Relaxed surfaces of Ba5Sn4Sc4RbNa (I4mm)

Miller indices refer to the conventional cell with roughly a = 4.8 Å, c = 50.6 Å. A slab's termination, or an adsorbate's site, needn't be the most stable one. Unless it was free, the lattice is the bulk crystal's, which may come from another functional.

A (001) slab (10 Ba, 2 Na, 2 Rb, 8 Sc and 8 Sn atoms, net moment 0.1 μB), relaxed in r2SCAN+rVV10 with the first 25 atoms held:
30
Lattice="4.8383 0 0 0 4.8383 0 0 0 63.4493" pbc="T T F"
Sc 2.419 0 13.369
Sc 0 2.419 13.369
Sn 0 0 15.219
Ba 2.419 2.419 16.388
Ba 0 0 19.043
Sn 2.419 2.419 20.209
Sc 2.419 0 22.035
Sc 0 2.419 22.035
Sn 0 0 23.806
Ba 2.419 2.419 25.105
Na 0 0 27.359
Rb 2.419 2.419 30.034
Ba 0 0 33.416
Ba 2.419 2.419 35.819
Sn 0 0 37.045
Sc 2.419 0 38.835
Sc 0 2.419 38.835
Sn 2.419 2.419 40.685
Ba 0 0 41.854
Ba 2.419 2.419 44.509
Sn 0 0 45.674
Sc 2.419 0 47.501
Sc 0 2.419 47.501
Sn 2.419 2.419 49.272
Ba 0 0 50.57
Ba 2.419 2.419 7.894
Ba 0 0 10.368
Sn 2.419 2.419 11.578
Na 2.419 2.419 52.826
Rb 0 0 55.519

A (112) slab (40 Ba, 8 Na, 8 Rb, 32 Sc and 32 Sn atoms), relaxed in r2SCAN+rVV10 with the first 40 atoms held:
120
Lattice="6.8424 0 0 0 51.3888 0 0 0 29.0127" pbc="T T F"
Sn 0 22.761 12.309
Sn 0 48.455 12.309
Ba 3.421 23.92 12.464
Ba 3.421 49.614 12.464
Ba 0 0.857 12.818
Ba 0 26.551 12.818
Sn 3.421 2.012 12.973
Sn 3.421 27.706 12.973
Sn 0 5.577 13.452
Sn 0 31.271 13.452
Ba 3.421 6.864 13.625
Ba 3.421 32.558 13.625
Sc 1.711 20.7 13.758
Sc 5.132 20.7 13.758
Sc 1.711 46.394 13.758
Sc 5.132 46.394 13.758
Na 0 9.099 13.925
Na 0 34.793 13.925
Rb 3.421 11.749 14.281
Rb 3.421 37.444 14.281
Ba 0 15.101 14.732
Ba 0 40.796 14.732
Sc 1.711 3.594 14.912
Sc 5.132 3.594 14.912
Sc 1.711 29.288 14.912
Sc 5.132 29.288 14.912
Ba 3.421 17.483 15.051
Ba 3.421 43.177 15.051
Sn 0 18.698 15.215
Sn 0 44.393 15.215
Sn 3.421 22.305 15.699
Sn 3.421 48 15.699
Ba 0 23.464 15.855
Ba 0 49.159 15.855
Ba 3.421 0.401 16.209
Ba 3.421 26.096 16.209
Sn 0 1.556 16.364
Sn 0 27.251 16.364
Sn 3.421 5.121 16.843
Sn 3.421 30.816 16.843
Ba 0 16.847 7.457
Ba 3.421 20.004 7.488
Ba 0 42.541 7.457
Ba 3.421 45.699 7.488
Sc 1.704 4.396 8.446
Sc 5.139 4.396 8.446
Sn 0 20.038 8.396
Sc 1.704 30.091 8.446
Sc 5.139 30.091 8.446
Sn 0 45.732 8.396
Ba 0 23.918 8.61
Ba 0 49.612 8.61
Sn 3.421 23.176 9.037
Sn 3.421 48.87 9.037
Ba 3.421 1.102 9.389
Ba 3.421 26.796 9.389
Sn 0 2.245 9.537
Sn 0 27.939 9.537
Sn 3.421 6.122 10.084
Sn 3.421 31.817 10.084
Ba 0 7.268 10.331
Ba 0 32.962 10.331
Na 3.421 9.494 10.535
Sc 1.704 21.23 10.456
Sc 5.139 21.23 10.456
Na 3.421 35.188 10.535
Sc 1.704 46.925 10.456
Sc 5.139 46.925 10.456
Rb 0 12.456 10.613
Rb 0 38.151 10.613
Ba 3.421 15.892 10.714
Ba 3.421 41.587 10.714
Sc 1.7 4.003 11.49
Sc 5.143 4.003 11.49
Sc 1.7 29.698 11.49
Sc 5.143 29.698 11.49
Ba 0 18.031 11.583
Ba 0 43.725 11.583
Sn 3.421 19.215 11.797
Sn 3.421 44.91 11.797
Ba 0 6.321 17.088
Ba 0 32.015 17.088
Sc 1.707 20.299 17.178
Sc 5.136 20.299 17.178
Sc 1.707 45.993 17.178
Sc 5.136 45.993 17.178
Rb 0 11.186 17.914
Rb 0 36.881 17.914
Na 3.421 8.156 17.992
Na 3.421 33.85 17.992
Ba 3.421 14.647 18.124
Ba 3.421 40.341 18.124
Sc 1.725 3.088 18.192
Sc 5.118 3.088 18.192
Sc 1.725 28.782 18.192
Sc 5.118 28.782 18.192
Ba 0 17.084 18.445
Ba 0 42.778 18.445
Sn 3.421 18.172 18.614
Sn 3.421 43.867 18.614
Sn 0 22.07 19.113
Sn 0 47.764 19.113
Ba 3.421 23.265 19.271
Ba 3.421 48.96 19.271
Sn 3.421 1.162 19.648
Sn 3.421 26.856 19.648
Ba 0 0.499 20.147
Ba 0 26.193 20.147
Sn 0 4.315 20.176
Sc 1.715 19.955 20.233
Sc 5.128 19.955 20.233
Sn 0 30.01 20.176
Sc 1.715 45.65 20.233
Sc 5.128 45.65 20.233
Na 0 7.345 20.877
Na 0 33.039 20.877
Ba 3.421 4.536 21.006
Ba 3.421 30.23 21.006
Rb 3.421 10.481 21.431
Rb 3.421 36.176 21.431

A (102) slab (30 Ba, 6 Na, 6 Rb, 24 Sc and 24 Sn atoms, net moment 0.1 μB), relaxed in r2SCAN+rVV10 with the first 45 atoms held:
90
Lattice="4.8383 0 0 0 51.8424 0 0 0 31.4061" pbc="T T F"
Ba 2.419 0.849 12.397
Sn 2.419 27.915 12.615
Ba 0 41.342 12.703
Sc 0 3.788 12.956
Sc 0 29.71 12.956
Ba 0 17.782 13.152
Sn 2.419 5.528 13.286
Sn 0 44.907 13.381
Ba 2.419 32.725 13.529
Sc 2.419 20.744 13.715
Sc 2.419 46.665 13.715
Na 2.419 9.019 13.95
Sn 0 22.562 14.06
Ba 0 49.632 14.278
Rb 2.419 37.568 14.449
Ba 0 26.319 14.774
Sn 0 1.543 14.991
Ba 2.419 14.969 15.08
Sc 2.419 3.337 15.332
Sc 2.419 29.258 15.332
Ba 2.419 43.251 15.529
Sn 0 30.998 15.663
Sn 2.419 18.535 15.757
Ba 0 6.352 15.905
Sc 0 20.293 16.091
Sc 0 46.214 16.091
Na 0 34.489 16.326
Sn 2.419 48.031 16.437
Ba 2.419 23.259 16.655
Rb 0 11.195 16.825
Ba 2.419 51.789 17.151
Sn 2.419 27.012 17.368
Ba 0 40.439 17.457
Sc 0 2.885 17.709
Sc 0 28.806 17.709
Ba 0 16.878 17.905
Sn 2.419 4.625 18.04
Sn 0 44.004 18.134
Ba 2.419 31.822 18.282
Sc 2.419 19.841 18.468
Sc 2.419 45.762 18.468
Na 2.419 8.116 18.703
Sn 0 21.659 18.813
Ba 0 48.729 19.032
Rb 2.419 36.665 19.202
Ba 0 43.373 6.974
Ba 0 19.531 8.111
Sn 0 46.193 8.714
Sc 2.419 22.13 9.132
Rb 2.419 39.253 9.132
Sc 2.419 47.636 9.087
Ba 0 50.597 9.334
Sn 0 23.63 9.49
Ba 0 27.37 9.824
Ba 2.419 16.246 10.047
Sn 0 2.471 10.318
Sc 2.419 4.036 10.619
Ba 2.419 44.238 10.647
Sc 2.419 30.24 10.677
Na 0 34.866 10.65
Sn 2.419 19.668 10.882
Sn 0 31.77 10.938
Ba 0 6.955 11.028
Sc 0 21.325 11.394
Sc 0 47.244 11.462
Sn 2.419 49.066 11.678
Rb 0 12.163 11.857
Ba 2.419 24.309 12.008
Ba 0 25.285 19.455
Sn 0 0.53 19.777
Sc 2.419 2.322 19.981
Sc 2.419 28.24 20.024
Ba 2.419 14.37 20.52
Sn 2.419 17.782 20.536
Sn 0 29.937 20.5
Ba 2.419 42.691 20.549
Ba 0 5.347 20.728
Sc 0 19.324 20.732
Sc 0 45.559 20.788
Sn 2.419 47.123 21.096
Na 0 33.27 21.258
Ba 2.419 22.198 21.589
Sn 2.419 25.992 21.979
Rb 0 9.942 22.06
Ba 2.419 50.812 22.115
Sc 0 27.509 22.305
Sc 0 1.932 22.399
Sn 2.419 3.396 22.674
Ba 2.419 30.239 23.106
Na 2.419 6.037 24.166

A (102) slab (50 Ba, 10 Na, 10 Rb, 40 Sc and 40 Sn atoms, net moment 0.1 μB), relaxed in r2SCAN+rVV10 with the first 45 atoms held:
150
Lattice="4.8383 0 0 0 51.8424 0 0 0 40.9127" pbc="T T F"
Ba 2.419 51.789 17.151
Sn 2.419 27.012 17.368
Ba 0 40.439 17.457
Sc 0 2.885 17.709
Sc 0 28.806 17.709
Ba 0 16.878 17.905
Sn 2.419 4.625 18.04
Sn 0 44.004 18.134
Ba 2.419 31.822 18.282
Sc 2.419 19.841 18.468
Sc 2.419 45.762 18.468
Na 2.419 8.116 18.703
Sn 0 21.659 18.813
Ba 0 48.729 19.032
Rb 2.419 36.665 19.202
Ba 0 25.416 19.527
Sn 0 0.64 19.745
Ba 2.419 14.066 19.833
Sc 2.419 2.434 20.086
Sc 2.419 28.355 20.086
Ba 2.419 42.348 20.282
Sn 0 30.095 20.416
Sn 2.419 17.631 20.511
Ba 0 5.449 20.659
Sc 0 19.39 20.845
Sc 0 45.311 20.845
Na 0 33.586 21.079
Sn 2.419 47.128 21.19
Ba 2.419 22.356 21.408
Rb 0 10.292 21.579
Ba 2.419 50.886 21.904
Sn 2.419 26.109 22.121
Ba 0 39.536 22.21
Sc 0 1.982 22.462
Sc 0 27.903 22.462
Ba 0 15.975 22.658
Sn 2.419 3.722 22.793
Sn 0 43.101 22.887
Ba 2.419 30.919 23.035
Sc 2.419 18.938 23.221
Sc 2.419 44.859 23.221
Na 2.419 7.213 23.456
Sn 0 20.756 23.567
Ba 0 47.826 23.785
Rb 2.419 35.761 23.955
Ba 0 43.39 6.999
Ba 0 19.764 8.125
Sn 0 46.236 8.704
Rb 2.419 39.228 9.05
Sc 2.419 47.666 9.09
Sc 2.419 22.35 9.151
Ba 0 50.596 9.316
Sn 0 23.813 9.557
Ba 0 27.453 9.792
Ba 2.419 16.425 9.98
Sn 0 2.34 10.353
Na 0 34.827 10.5
Sc 2.419 3.86 10.59
Sc 2.419 30.287 10.642
Ba 2.419 44.272 10.617
Ba 0 6.726 10.859
Sn 2.419 19.9 10.88
Sn 0 31.761 10.964
Sc 0 21.523 11.466
Sc 0 47.27 11.466
Rb 0 12.092 11.558
Sn 2.419 49.071 11.692
Ba 2.419 24.421 12.103
Ba 2.419 0.746 12.445
Sn 2.419 27.997 12.552
Ba 0 41.411 12.578
Sc 0 3.652 13.024
Ba 0 18.017 12.985
Sc 0 29.696 13.019
Sn 2.419 5.402 13.172
Sn 0 44.913 13.336
Ba 2.419 32.748 13.493
Na 2.419 8.86 13.55
Sc 2.419 46.711 13.702
Sc 2.419 20.861 13.768
Rb 2.419 37.517 14.018
Sn 0 22.662 14.211
Ba 0 49.671 14.332
Ba 2.419 15.075 14.737
Ba 0 26.357 14.784
Sn 0 1.494 15.061
Sc 2.419 3.304 15.352
Sc 2.419 29.267 15.352
Ba 2.419 43.26 15.486
Sn 2.419 18.565 15.718
Sn 0 31.018 15.686
Ba 0 6.346 15.828
Sc 0 20.312 16.11
Sc 0 46.206 16.059
Na 0 34.511 16.316
Sn 2.419 48.02 16.442
Rb 0 11.202 16.56
Ba 2.419 23.308 16.746
Ba 0 24.467 24.183
Sn 0 51.558 24.482
Ba 2.419 13.13 24.704
Sc 2.419 1.519 24.827
Sc 2.419 27.438 24.815
Ba 2.419 41.467 25.11
Sn 2.419 16.706 25.249
Sn 0 29.179 25.2
Ba 0 4.531 25.452
Sc 0 18.492 25.585
Sc 0 44.407 25.598
Sn 2.419 46.258 25.874
Na 0 32.674 26.046
Ba 2.419 21.435 26.141
Ba 2.419 49.943 26.614
Sn 2.419 25.112 26.717
Rb 0 9.537 26.903
Sc 0 26.897 27.145
Ba 0 38.719 27.077
Sc 0 1.017 27.199
Ba 0 15.074 27.501
Sn 2.419 2.742 27.56
Sn 0 42.282 27.786
Sc 2.419 18.099 27.91
Ba 2.419 29.875 27.88
Sc 2.419 44.076 27.911
Na 2.419 6.193 28.348
Sn 0 19.83 28.368
Ba 0 47.055 28.471
Ba 0 23.401 28.861
Rb 2.419 34.87 29.242
Sn 0 50.572 29.284
Sc 2.419 26.294 29.43
Sc 2.419 0.468 29.503
Sn 2.419 16.049 30.045
Sn 0 27.97 29.974
Ba 2.419 41.07 30.177
Ba 0 3.464 30.26
Ba 2.419 12.66 30.25
Sc 0 17.54 30.265
Sc 0 43.933 30.313
Sn 2.419 45.46 30.553
Na 0 31.315 30.836
Ba 2.419 20.374 31.121
Sn 2.419 24.067 31.41
Rb 0 8.071 31.723
Ba 2.419 48.982 31.652
Sc 0 25.549 31.753
Sc 0 0.068 31.938
Sn 2.419 1.531 32.203
Ba 2.419 28.245 32.576
Na 2.419 4.191 33.677

A (103) slab (30 Ba, 6 Na, 6 Rb, 24 Sc and 24 Sn atoms), relaxed in r2SCAN+rVV10 with the first 46 atoms held:
90
Lattice="4.8383 0 0 0 52.9592 0 0 0 31.5757" pbc="T T F"
Na 2.419 8.608 12.611
Ba 0 17.407 12.603
Na 0 35.088 12.611
Ba 2.419 43.886 12.603
Sn 0 1.068 12.978
Sn 2.419 27.548 12.978
Sc 2.419 20.307 13.43
Sc 0 46.786 13.43
Sc 2.419 2.824 13.478
Sc 0 29.304 13.478
Sn 0 22.086 13.937
Sn 2.419 48.566 13.937
Ba 0 5.776 14.32
Ba 2.419 14.432 14.271
Ba 2.419 32.256 14.32
Ba 0 40.912 14.271
Ba 0 25.764 14.985
Ba 2.419 52.244 14.985
Sn 2.419 17.923 15.266
Sn 0 44.402 15.266
Rb 0 10.517 15.671
Rb 2.419 36.996 15.671
Sc 0 2.161 15.805
Sc 0 19.644 15.756
Sc 2.419 28.641 15.805
Sc 2.419 46.123 15.756
Sn 2.419 3.865 16.29
Sn 0 30.344 16.29
Ba 2.419 22.548 16.584
Ba 0 49.027 16.584
Na 2.419 7.282 17.264
Ba 0 16.08 17.256
Na 0 33.761 17.264
Ba 2.419 42.56 17.256
Sn 2.419 26.222 17.631
Sn 0 52.701 17.631
Sc 2.419 1.498 18.131
Sc 2.419 18.981 18.083
Sc 0 27.978 18.131
Sc 0 45.46 18.083
Sn 0 20.76 18.59
Sn 2.419 47.24 18.59
Ba 2.419 13.106 18.924
Ba 0 39.586 18.924
Ba 0 4.45 18.973
Ba 2.419 30.93 18.973
Ba 0 19.629 7.74
Ba 2.419 46.109 7.74
Sc 2.419 22.114 8.998
Sc 0 48.593 8.998
Ba 2.419 16.189 9.32
Ba 0 42.669 9.32
Sn 0 23.575 9.488
Sn 2.419 50.054 9.488
Ba 2.419 0.793 10.149
Ba 0 27.272 10.149
Sn 2.419 19.495 10.511
Sn 0 45.975 10.511
Rb 0 12.044 10.862
Rb 2.419 38.524 10.862
Sc 0 21.1 11.171
Sc 2.419 47.58 11.171
Sc 0 3.601 11.26
Sc 2.419 30.081 11.26
Sn 2.419 5.11 11.704
Sn 0 31.59 11.704
Ba 2.419 24.019 12.056
Ba 0 50.498 12.056
Ba 0 24.308 19.552
Ba 2.419 50.788 19.552
Sn 2.419 16.627 19.849
Sn 0 43.107 19.849
Sc 0 18.19 20.257
Sc 2.419 44.669 20.257
Sc 0 0.715 20.389
Sc 2.419 27.195 20.389
Rb 0 8.971 20.624
Rb 2.419 35.45 20.624
Sn 2.419 2.336 21.017
Sn 0 28.816 21.017
Ba 2.419 21.02 21.394
Ba 0 47.5 21.394
Sn 2.419 24.776 22.13
Sn 0 51.255 22.13
Na 2.419 5.515 22.169
Na 0 31.995 22.169
Sc 0 26.245 22.602
Sc 2.419 52.725 22.602
Ba 0 2.387 23.668
Ba 2.419 28.867 23.668

A (118) slab (40 Ba, 8 Na, 8 Rb, 32 Sc and 32 Sn atoms), relaxed in r2SCAN+rVV10 with the first 52 atoms held:
120
Lattice="6.8424 0 0 0 57.8195 0 0 0 28.1014" pbc="T T F"
Ba 3.421 27.738 11.944
Ba 0 56.647 11.944
Sc 1.711 24.268 12.022
Sc 5.132 24.268 12.022
Sc 1.711 53.178 12.022
Sc 5.132 53.178 12.022
Ba 3.421 20.802 12.101
Ba 0 49.712 12.101
Sn 0 6.981 12.442
Rb 0 14.086 12.376
Sn 3.421 35.891 12.442
Rb 3.421 42.996 12.376
Sn 0 21.882 12.682
Sn 3.421 50.792 12.682
Sc 1.711 4.611 13.111
Sc 5.132 4.611 13.111
Ba 3.421 8.125 13.057
Sc 1.711 33.521 13.111
Sc 5.132 33.521 13.111
Ba 0 37.035 13.057
Ba 3.421 1.166 13.201
Ba 0 30.076 13.201
Sn 0 2.193 13.753
Sn 3.421 31.103 13.753
Ba 3.421 17.065 13.977
Ba 0 45.975 13.977
Na 0 10.111 14.124
Na 3.421 39.021 14.124
Sn 3.421 25.088 14.405
Sn 0 53.998 14.405
Sc 1.711 22.649 15.036
Sc 5.132 22.649 15.036
Ba 0 26.118 14.958
Sc 1.711 51.558 15.036
Sc 5.132 51.558 15.036
Ba 3.421 55.028 14.958
Ba 0 19.182 15.115
Ba 3.421 48.092 15.115
Rb 3.421 12.467 15.39
Rb 0 41.377 15.39
Sn 3.421 5.362 15.456
Sn 0 34.271 15.456
Sn 3.421 20.262 15.695
Sn 0 49.172 15.695
Sc 1.711 2.992 16.124
Sc 5.132 2.992 16.124
Ba 0 6.506 16.07
Sc 1.711 31.902 16.124
Sc 5.132 31.902 16.124
Ba 3.421 35.415 16.07
Ba 3.421 28.457 16.215
Ba 0 57.367 16.215
Ba 3.421 20.375 8.027
Ba 0 49.285 8.027
Sn 3.421 28.293 8.531
Sn 0 57.203 8.531
Ba 3.421 0.423 8.653
Ba 0 29.333 8.653
Rb 3.421 15.57 9.12
Ba 0 22.516 9.111
Sc 1.735 25.977 9.129
Sc 5.108 25.977 9.129
Rb 0 44.48 9.12
Ba 3.421 51.426 9.111
Sc 1.687 54.887 9.129
Sc 5.156 54.887 9.129
Sn 3.421 8.487 9.559
Sn 3.421 23.541 9.605
Sn 0 37.397 9.559
Sn 0 52.451 9.605
Ba 0 9.466 9.798
Ba 3.421 38.375 9.798
Ba 0 2.717 10.096
Ba 3.421 31.627 10.096
Sc 1.78 6.19 10.219
Sc 5.063 6.19 10.219
Sc 1.641 35.1 10.219
Sc 5.201 35.1 10.219
Sn 3.421 3.709 10.673
Sn 0 32.619 10.673
Ba 0 18.717 10.837
Ba 3.421 47.627 10.837
Na 3.421 11.471 10.873
Na 0 40.381 10.873
Sn 0 26.731 11.413
Sn 3.421 55.641 11.413
Sn 3.421 0.545 16.752
Sn 0 29.454 16.752
Na 3.421 8.409 17.244
Ba 0 15.589 17.181
Na 0 37.319 17.244
Ba 3.421 44.499 17.181
Sn 0 23.553 17.478
Sn 3.421 52.462 17.478
Sc 1.633 21.067 17.92
Sc 5.21 21.067 17.92
Sc 1.789 49.977 17.92
Sc 5.054 49.977 17.92
Ba 3.421 24.568 18.052
Ba 0 53.478 18.052
Sn 0 3.731 18.511
Ba 3.421 17.829 18.506
Sn 3.421 32.641 18.511
Ba 0 46.739 18.506
Rb 0 10.717 18.703
Sn 0 18.753 18.663
Rb 3.421 39.627 18.703
Sn 3.421 47.663 18.663
Sc 1.681 1.312 19.034
Sc 5.161 1.312 19.034
Ba 3.421 4.847 18.997
Sc 1.74 30.221 19.034
Sc 5.102 30.221 19.034
Ba 0 33.757 18.997
Ba 0 26.862 19.504
Ba 3.421 55.772 19.504
Sn 3.421 27.899 19.634
Sn 0 56.809 19.634
Na 0 6.726 19.975
Na 3.421 35.635 19.975

A (110) slab (30 Ba, 6 Na, 6 Rb, 24 Sc and 24 Sn atoms), relaxed in r2SCAN+rVV10 with the first 38 atoms held:
90
Lattice="6.8424 0 0 0 50.9313 0 0 0 26.1637" pbc="T T F"
Sc 1.711 4.316 11.371
Sc 5.132 4.316 11.371
Sc 1.711 21.115 11.371
Sc 5.132 21.115 11.371
Sc 1.711 29.781 11.371
Sc 5.132 29.781 11.371
Sc 1.711 46.581 11.371
Sc 5.132 46.581 11.371
Ba 0 1.324 13.082
Sn 3.421 2.49 13.082
Sn 0 6.087 13.082
Ba 3.421 7.385 13.082
Na 0 9.64 13.082
Rb 3.421 12.314 13.082
Ba 0 15.696 13.082
Ba 3.421 18.1 13.082
Sn 0 19.326 13.082
Sn 3.421 22.965 13.082
Ba 0 24.135 13.082
Ba 3.421 26.79 13.082
Sn 0 27.955 13.082
Sn 3.421 31.552 13.082
Ba 0 32.851 13.082
Na 3.421 35.106 13.082
Rb 0 37.78 13.082
Ba 3.421 41.162 13.082
Ba 0 43.565 13.082
Sn 3.421 44.791 13.082
Sn 0 48.431 13.082
Ba 3.421 49.601 13.082
Sc 1.711 4.316 14.792
Sc 5.132 4.316 14.792
Sc 1.711 21.115 14.792
Sc 5.132 21.115 14.792
Sc 1.711 29.781 14.792
Sc 5.132 29.781 14.792
Sc 1.711 46.581 14.792
Sc 5.132 46.581 14.792
Sc 1.707 4.264 8.298
Sc 5.135 4.264 8.298
Sc 1.714 29.729 8.298
Sc 5.128 29.729 8.298
Ba 0 19.372 8.704
Ba 3.421 44.838 8.704
Ba 3.421 16.206 9.32
Ba 3.421 23.586 9.251
Ba 0 41.672 9.32
Ba 0 49.052 9.251
Rb 0 12.531 9.354
Rb 3.421 37.997 9.354
Sn 3.421 19.574 9.593
Sn 0 45.04 9.593
Ba 3.421 1.106 9.667
Sn 0 2.286 9.659
Sn 3.421 6.212 9.667
Na 3.421 9.599 9.688
Sn 0 22.857 9.735
Ba 0 26.571 9.667
Sn 3.421 27.752 9.659
Sn 0 31.678 9.667
Na 0 35.065 9.688
Sn 3.421 48.322 9.735
Ba 0 7.367 9.753
Ba 3.421 32.833 9.753
Sn 0 2.573 16.438
Ba 3.421 15.67 16.421
Sn 3.421 28.039 16.438
Ba 0 41.136 16.421
Sn 3.421 5.856 16.532
Ba 0 18.105 16.464
Sn 3.421 19.2 16.519
Sn 0 23.153 16.488
Ba 3.421 24.369 16.481
Sn 0 31.321 16.532
Ba 3.421 43.571 16.464
Sn 0 44.665 16.519
Sn 3.421 48.618 16.488
Ba 0 49.835 16.481
Na 3.421 8.984 16.734
Na 0 34.45 16.734
Rb 0 12.059 16.775
Rb 3.421 37.525 16.775
Ba 3.421 1.893 16.955
Ba 0 27.359 16.955
Ba 0 6.085 17.392
Ba 3.421 31.551 17.392
Sc 1.718 21.201 17.86
Sc 5.124 21.201 17.86
Sc 1.703 46.667 17.86
Sc 5.139 46.667 17.86

A (113) slab (40 Ba, 8 Na, 8 Rb, 32 Sc and 32 Sn atoms, net moment 0.7 μB), relaxed in r2SCAN+rVV10 with the first 45 atoms held:
120
Lattice="6.8424 0 0 3.4212 51.9551 0 0 0 29.2535" pbc="T T F"
Ba 6.842 16.391 12.385
Na 3.421 33.738 12.391
Ba 3.421 51.226 12.425
Sn 3.421 17.593 12.627
Sn 3.421 0.413 12.655
Rb 6.842 36.36 12.919
Sc 5.132 28.181 13.016
Sc 8.553 28.181 13.016
Sc 5.132 45.325 12.981
Sc 8.553 45.325 12.981
Sn 6.842 21.161 13.346
Sn 6.842 3.939 13.366
Ba 3.421 5.212 13.622
Ba 3.421 22.308 13.577
Ba 3.421 39.675 13.587
Na 6.842 7.423 14.068
Ba 6.842 24.91 14.102
Ba 6.842 42.031 14.062
Sn 3.421 26.053 14.332
Sn 3.421 43.233 14.304
Rb 3.421 10.044 14.596
Sc 1.711 1.865 14.693
Sc 5.132 1.865 14.693
Sc 1.711 19.01 14.658
Sc 5.132 19.01 14.658
Sn 6.842 29.579 15.043
Sn 6.842 46.801 15.023
Ba 6.842 13.36 15.264
Ba 3.421 30.852 15.299
Ba 3.421 47.947 15.254
Ba 3.421 15.715 15.739
Na 6.842 33.062 15.744
Ba 6.842 50.55 15.779
Sn 6.842 16.917 15.981
Sn 3.421 51.692 16.009
Rb 3.421 35.684 16.273
Sc 5.132 44.649 16.334
Sc 8.553 44.649 16.334
Sc 5.132 27.505 16.37
Sc 8.553 27.505 16.37
Sn 3.421 3.263 16.719
Sn 3.421 20.485 16.7
Ba 6.842 21.632 16.931
Ba 6.842 38.999 16.941
Ba 6.842 4.536 16.976
Sc 1.702 3.124 8.305
Sc 5.14 3.124 8.305
Sc 1.716 20.345 8.273
Sc 5.127 20.345 8.273
Ba 3.421 49.165 8.298
Ba 3.421 31.915 8.477
Sn 6.842 48.186 8.544
Ba 6.842 14.732 8.562
Sn 6.842 30.983 8.566
Na 6.842 34.175 8.969
Ba 6.842 51.764 9.006
Ba 3.421 17.108 9.075
Sn 6.842 18.16 9.233
Sn 6.842 0.9 9.252
Rb 3.421 37.101 9.301
Sc 5.194 28.961 9.84
Sc 8.491 28.961 9.84
Sc 5.178 46.141 9.781
Sc 8.507 46.141 9.781
Sn 3.421 21.973 10.039
Sn 3.421 4.726 10.056
Ba 6.842 23.08 10.208
Ba 6.842 40.408 10.289
Ba 6.842 5.839 10.376
Ba 3.421 25.623 10.647
Na 3.421 8.025 10.709
Ba 3.421 42.766 10.706
Sn 6.842 26.706 10.943
Sn 6.842 43.901 10.884
Rb 6.842 10.699 11.117
Sc 1.703 2.509 11.31
Sc 5.14 2.509 11.31
Sc 1.708 19.715 11.293
Sc 5.134 19.715 11.293
Sn 3.421 47.531 11.716
Ba 3.421 13.978 11.8
Sn 3.421 30.339 11.756
Ba 6.842 48.712 12.019
Ba 6.842 31.598 12.062
Ba 3.421 24.063 17.351
Ba 3.421 41.305 17.355
Sn 6.842 25.314 17.625
Sn 6.842 42.52 17.632
Sc 1.715 1.166 17.936
Sc 5.127 1.166 17.936
Sc 1.721 18.39 17.922
Sc 5.121 18.39 17.922
Rb 6.842 9.335 18.201
Na 3.421 6.064 18.309
Sn 3.421 46.206 18.407
Sn 3.421 28.812 18.492
Ba 6.842 30.026 18.638
Ba 6.842 47.433 18.664
Ba 3.421 13.122 19.015
Na 3.421 32.173 19.149
Sn 6.842 51.077 19.24
Sn 3.421 16.508 19.391
Sc 5.062 43.957 19.527
Sc 8.623 43.957 19.527
Sc 1.779 26.56 19.623
Sc 5.064 26.56 19.623
Ba 3.421 50.376 19.682
Sn 6.842 19.791 19.903
Rb 6.842 35.047 19.871
Sn 6.842 2.288 19.983
Ba 6.842 16.258 20.291
Ba 3.421 38.529 20.422
Ba 3.421 20.461 20.496
Na 6.842 5.28 20.842
Sn 3.421 24.413 20.779
Ba 3.421 2.333 20.882
Ba 6.842 23.365 20.906
Sn 3.421 41.948 20.895
Ba 6.842 41.024 21.007
Rb 3.421 8.578 21.619

A (105) slab (30 Ba, 6 Na, 6 Rb, 24 Sc and 24 Sn atoms), relaxed in r2SCAN+rVV10 with the first 34 atoms held:
90
Lattice="4.8383 0 0 0 56.3847 0 0 0 28.7617" pbc="T T F"
Sc 0 26.339 12.071
Sc 2.419 54.531 12.071
Ba 2.419 4.31 12.32
Ba 0 32.502 12.32
Ba 0 10.823 12.736
Ba 2.419 39.015 12.736
Ba 0 22.577 12.962
Ba 2.419 50.769 12.962
Ba 0 0.874 13.366
Ba 2.419 29.066 13.366
Sc 0 7.012 13.604
Sc 2.419 35.205 13.604
Ba 2.419 19.368 14.116
Ba 0 47.56 14.116
Sc 2.419 25.301 14.256
Sc 0 53.493 14.256
Sn 2.419 8.612 14.364
Sn 0 36.804 14.364
Rb 0 15.275 14.85
Rb 2.419 43.467 14.85
Sn 0 4.325 15.006
Sn 0 26.972 15.05
Sn 2.419 32.517 15.006
Sn 2.419 55.164 15.05
Sn 2.419 22.646 15.674
Sn 0 50.839 15.674
Sc 2.419 5.974 15.789
Sc 0 34.167 15.789
Na 2.419 11.822 15.888
Na 0 40.014 15.888
Sc 0 24.263 16.441
Sc 2.419 52.455 16.441
Ba 2.419 2.234 16.691
Ba 0 30.426 16.691
Ba 2.419 6.764 7.913
Ba 0 34.956 7.913
Ba 0 25.298 8.487
Ba 2.419 53.49 8.487
Ba 0 12.696 8.615
Ba 2.419 40.888 8.615
Ba 0 2.88 8.79
Ba 2.419 31.072 8.79
Sc 0 9.02 9.552
Ba 2.419 21.664 9.565
Sc 2.419 37.212 9.552
Ba 0 49.856 9.565
Sn 2.419 10.582 9.924
Sn 0 38.774 9.924
Rb 0 17.364 10.237
Sc 2.419 27.501 10.19
Rb 2.419 45.556 10.237
Sc 0 55.693 10.19
Sn 2.419 0.888 10.566
Sn 0 6.253 10.576
Sn 0 29.08 10.566
Sn 2.419 34.445 10.576
Sn 2.419 24.743 11.253
Sn 0 52.936 11.253
Sc 2.419 7.927 11.469
Sc 0 36.119 11.469
Na 2.419 13.97 11.551
Na 0 42.163 11.551
Ba 0 8.678 17.174
Ba 2.419 36.871 17.174
Ba 0 20.472 17.353
Ba 2.419 48.665 17.353
Sc 0 4.899 17.965
Sc 2.419 33.091 17.965
Ba 2.419 26.931 18.156
Ba 0 55.123 18.156
Sc 2.419 23.088 18.645
Sc 0 51.28 18.645
Sn 2.419 6.329 18.719
Sn 0 34.522 18.719
Ba 2.419 17.24 19.056
Ba 0 45.432 19.056
Sn 0 2.273 19.319
Sn 2.419 30.466 19.319
Sn 0 24.465 19.361
Sn 2.419 52.658 19.361
Rb 0 12.718 19.611
Rb 2.419 40.91 19.611
Sc 2.419 3.708 20.022
Sc 0 31.9 20.022
Sn 2.419 20.515 20.07
Sn 0 48.707 20.07
Na 2.419 8.749 20.622
Na 0 36.941 20.622
Sc 0 21.94 20.75
Sc 2.419 50.133 20.75
